Relaxed structures: R-3m SrZrN2(10-14) on Pnma GeS(001)

3 cells of SrZrN2(10-14) on 2 of GeS(001), with [20-2-1] along [010]; the film is strained by +4.0% and +1.8% in the plane and −1.1% along its normal. The learned potential PET-MAD placed the film on the substrate, for up to three pairs of terminations. DFT then relaxed up to 6 Å on each side of the interface, with the rest of the substrate held and the rest of the film rigid, and the same atoms of each slab alone.

The interface (40 Ge, 60 N, 40 S, 30 Sr and 30 Zr atoms), relaxed in r2SCAN+rVV10:
200
Lattice="7.2042 0 0 0 10.5188 0 0 0 60.48" pbc="T T F"
Ge 2.708 0.469 6.989
Ge 6.31 0.469 6.989
S 0.908 1.477 8.259
S 4.51 1.477 8.259
S 2.705 8.924 8.273
S 6.307 8.924 8.273
Ge 0.899 3.919 8.748
Ge 4.501 3.919 8.748
Ge 0.903 9.251 9.868
Ge 4.505 9.251 9.868
S 2.7 3.632 10.326
S 6.302 3.632 10.326
S 0.902 6.888 10.451
S 4.505 6.888 10.451
Ge 2.708 1.262 11.055
Ge 6.31 1.262 11.055
Ge 2.705 6.58 12.044
Ge 6.307 6.58 12.044
S 0.909 1.608 12.642
S 4.511 1.608 12.642
S 2.702 8.924 12.751
S 6.304 8.924 12.751
Ge 0.9 3.96 13.299
Ge 4.503 3.96 13.299
Ge 0.9 9.219 14.346
Ge 4.503 9.219 14.346
S 2.702 3.664 14.895
S 6.304 3.664 14.895
S 0.9 6.854 14.955
S 4.503 6.854 14.955
Ge 2.702 1.299 15.504
Ge 6.304 1.299 15.504
Ge 2.702 6.559 16.551
Ge 6.304 6.559 16.551
S 0.9 1.595 17.099
S 4.503 1.595 17.099
S 2.702 8.924 17.16
S 6.304 8.924 17.16
Ge 0.9 3.96 17.709
Ge 4.503 3.96 17.709
Ge 0.9 9.219 18.755
Ge 4.503 9.219 18.755
S 2.702 3.664 19.304
S 6.304 3.664 19.304
S 0.9 6.854 19.365
S 4.503 6.854 19.365
Ge 2.702 1.299 19.913
Ge 6.304 1.299 19.913
Ge 2.702 6.559 20.96
Ge 6.304 6.559 20.96
S 0.9 1.595 21.509
S 4.503 1.595 21.509
S 2.702 8.924 21.569
S 6.304 8.924 21.569
Ge 0.9 3.96 22.118
Ge 4.503 3.96 22.118
Ge 0.9 9.219 23.165
Ge 4.503 9.219 23.165
S 2.703 3.667 23.737
S 6.303 3.679 23.74
S 0.911 6.856 23.846
S 4.487 6.863 23.845
Ge 2.699 1.284 24.26
Ge 6.314 1.304 24.272
Ge 6.301 6.626 25.448
Ge 2.7 6.659 25.461
S 6.31 9.106 25.805
S 0.915 1.617 25.893
S 4.498 1.589 25.876
S 2.698 9.129 25.853
Ge 4.527 10.043 27.149
Ge 0.879 10.047 27.155
Ge 4.434 3.998 27.797
Ge 0.963 4.009 27.865
S 6.312 2.835 28.793
S 6.359 7.152 28.802
S 2.7 2.819 28.94
S 2.67 7.488 29.018
Ge 4.402 5.965 29.58
Ge 1.05 5.986 29.73
Sr 6.413 0.831 31.081
Sr 6.414 4.188 31.387
N 4.354 6.037 31.43
Sr 6.331 7.961 31.468
Zr 2.797 3.875 31.648
N 1.032 6.187 31.635
N 4.153 9.571 31.637
N 4.222 2.45 31.699
Zr 2.708 8.054 31.692
Zr 2.768 0.718 31.842
N 1.227 9.611 31.822
N 1.234 2.473 31.858
N 2.619 4.221 33.782
N 2.622 7.7 33.812
N 2.643 0.697 33.901
Sr 4.682 5.975 33.895
Zr 1.05 6.159 33.941
Sr 4.779 2.455 34.049
Zr 1.048 2.649 34.004
Sr 4.745 9.514 34.038
Zr 1.003 9.656 34.025
N 6.751 4.24 34.128
N 6.758 7.763 34.145
N 6.739 0.718 34.178
N 0.997 2.609 36.235
N 0.997 6.115 36.235
N 0.997 9.622 36.235
Zr 6.656 0.677 36.392
Sr 3.043 0.808 36.406
Zr 6.656 4.184 36.392
Sr 3.043 4.314 36.406
Zr 6.656 7.69 36.392
Sr 3.043 7.821 36.406
N 5.078 2.637 36.573
N 5.078 6.144 36.573
N 5.078 9.65 36.573
N 6.567 0.856 38.647
N 6.567 4.362 38.647
N 6.567 7.869 38.647
Zr 5.023 2.43 38.804
Sr 1.409 2.561 38.818
Zr 5.023 5.937 38.804
Sr 1.409 6.067 38.818
Zr 5.023 9.443 38.804
Sr 1.409 9.574 38.818
N 3.444 0.884 38.985
N 3.444 4.391 38.985
N 3.444 7.897 38.985
N 4.933 2.609 41.059
N 4.933 6.115 41.059
N 4.933 9.622 41.059
Zr 3.389 0.677 41.216
Sr 6.979 0.808 41.23
Zr 3.389 4.184 41.216
Sr 6.979 4.314 41.23
Zr 3.389 7.69 41.216
Sr 6.979 7.821 41.23
N 1.811 2.637 41.397
N 1.811 6.144 41.397
N 1.811 9.65 41.397
N 3.3 0.856 43.471
N 3.3 4.362 43.471
N 3.3 7.869 43.471
Zr 1.755 2.43 43.628
Sr 5.346 2.561 43.642
Zr 1.755 5.937 43.628
Sr 5.346 6.067 43.642
Zr 1.755 9.443 43.628
Sr 5.346 9.574 43.642
N 0.177 0.884 43.809
N 0.177 4.391 43.809
N 0.177 7.897 43.809
N 1.666 2.609 45.883
N 1.666 6.115 45.883
N 1.666 9.622 45.883
Zr 0.121 0.677 46.04
Zr 0.121 4.184 46.04
Zr 0.121 7.69 46.04
Sr 3.712 0.808 46.054
Sr 3.712 4.314 46.054
Sr 3.712 7.821 46.054
N 5.747 2.637 46.221
N 5.747 6.144 46.221
N 5.747 9.65 46.221
N 0.032 0.856 48.295
N 0.032 4.362 48.295
N 0.032 7.869 48.295
Zr 5.692 2.43 48.452
Sr 2.078 2.561 48.466
Zr 5.692 5.937 48.452
Sr 2.078 6.067 48.466
Zr 5.692 9.443 48.452
Sr 2.078 9.574 48.466
N 4.114 0.884 48.633
N 4.114 4.391 48.633
N 4.114 7.897 48.633
N 5.585 2.508 50.731
N 5.585 6.014 50.731
N 5.585 9.52 50.731
Sr 0.397 0.704 50.856
Zr 4.11 0.905 50.89
Sr 0.397 4.21 50.856
Zr 4.11 4.411 50.89
Sr 0.397 7.716 50.856
Zr 4.11 7.917 50.89
N 2.45 2.427 51.016
N 2.45 5.933 51.016
N 2.45 9.439 51.016
N 3.962 0.894 53.061
Zr 2.33 2.397 53.079
N 3.962 4.401 53.061
Zr 2.33 5.903 53.079
N 3.962 7.907 53.061
Zr 2.33 9.409 53.079
N 0.897 0.829 53.284
N 0.897 4.335 53.284
N 0.897 7.842 53.284
Sr 5.928 2.594 53.467
Sr 5.928 6.1 53.467
Sr 5.928 9.606 53.467

The strained slab of R-3m SrZrN2(10-14) alone (60 N, 30 Sr and 30 Zr atoms), relaxed in r2SCAN+rVV10:
120
Lattice="7.2042 0 0 0 10.5188 0 0 0 35.84" pbc="T T F"
Sr 6.408 0.885 6.892
Sr 6.408 4.391 6.892
Sr 6.408 7.898 6.892
N 4.21 2.631 7.071
N 4.21 6.137 7.071
N 4.21 9.643 7.071
Zr 2.786 0.665 7.275
N 1.145 2.691 7.292
Zr 2.786 4.171 7.275
N 1.145 6.197 7.292
Zr 2.786 7.677 7.275
N 1.145 9.703 7.292
N 2.655 0.715 9.336
N 2.655 4.221 9.336
N 2.655 7.728 9.336
Sr 4.728 2.497 9.495
Zr 1.015 2.651 9.457
Sr 4.728 6.003 9.495
Zr 1.015 6.158 9.457
Sr 4.728 9.509 9.495
Zr 1.015 9.664 9.457
N 6.75 0.795 9.614
N 6.75 4.301 9.614
N 6.75 7.808 9.614
N 0.99 2.649 11.722
N 0.99 6.155 11.722
N 0.99 9.662 11.722
Zr 6.65 0.717 11.879
Sr 3.036 0.848 11.893
Zr 6.65 4.224 11.879
Sr 3.036 4.354 11.893
Zr 6.65 7.73 11.879
Sr 3.036 7.861 11.893
N 5.072 2.678 12.06
N 5.072 6.184 12.06
N 5.072 9.69 12.06
N 6.561 0.896 14.134
N 6.561 4.402 14.134
N 6.561 7.909 14.134
Zr 5.016 2.47 14.291
Sr 1.402 2.601 14.305
Zr 5.016 5.977 14.291
Sr 1.402 6.108 14.305
Zr 5.016 9.483 14.291
Sr 1.402 9.614 14.305
N 3.438 0.924 14.472
N 3.438 4.431 14.472
N 3.438 7.937 14.472
N 4.927 2.649 16.546
N 4.927 6.155 16.546
N 4.927 9.662 16.546
Zr 3.382 0.717 16.703
Sr 6.973 0.848 16.717
Zr 3.382 4.224 16.703
Sr 6.973 4.354 16.717
Zr 3.382 7.73 16.703
Sr 6.973 7.861 16.717
N 1.804 2.678 16.884
N 1.804 6.184 16.884
N 1.804 9.69 16.884
N 3.293 0.896 18.958
N 3.293 4.402 18.958
N 3.293 7.909 18.958
Zr 1.749 2.47 19.115
Sr 5.339 2.601 19.129
Zr 1.749 5.977 19.115
Sr 5.339 6.108 19.129
Zr 1.749 9.483 19.115
Sr 5.339 9.614 19.129
N 0.17 0.924 19.296
N 0.17 4.431 19.296
N 0.17 7.937 19.296
N 1.659 2.649 21.37
N 1.659 6.155 21.37
N 1.659 9.662 21.37
Zr 0.115 0.717 21.527
Sr 3.705 0.848 21.541
Zr 0.115 4.224 21.527
Sr 3.705 4.354 21.541
Zr 0.115 7.73 21.527
Sr 3.705 7.861 21.541
N 5.741 2.678 21.708
N 5.741 6.184 21.708
N 5.741 9.69 21.708
N 0.026 0.896 23.782
N 0.026 4.402 23.782
N 0.026 7.909 23.782
Zr 5.685 2.47 23.939
Zr 5.685 5.977 23.939
Zr 5.685 9.483 23.939
Sr 2.072 2.601 23.953
Sr 2.072 6.108 23.953
Sr 2.072 9.614 23.953
N 4.107 0.924 24.12
N 4.107 4.431 24.12
N 4.107 7.937 24.12
N 5.579 2.548 26.218
N 5.579 6.054 26.218
N 5.579 9.56 26.218
Sr 0.39 0.744 26.343
Sr 0.39 4.25 26.343
Sr 0.39 7.757 26.343
Zr 4.104 0.945 26.377
Zr 4.104 4.451 26.377
Zr 4.104 7.957 26.377
N 2.444 2.467 26.503
N 2.444 5.973 26.503
N 2.444 9.479 26.503
N 3.955 0.934 28.548
N 3.955 4.441 28.548
N 3.955 7.947 28.548
Zr 2.323 2.437 28.566
Zr 2.323 5.943 28.566
Zr 2.323 9.45 28.566
N 0.89 0.869 28.77
N 0.89 4.376 28.77
N 0.89 7.882 28.77
Sr 5.921 2.634 28.954
Sr 5.921 6.14 28.954
Sr 5.921 9.646 28.954
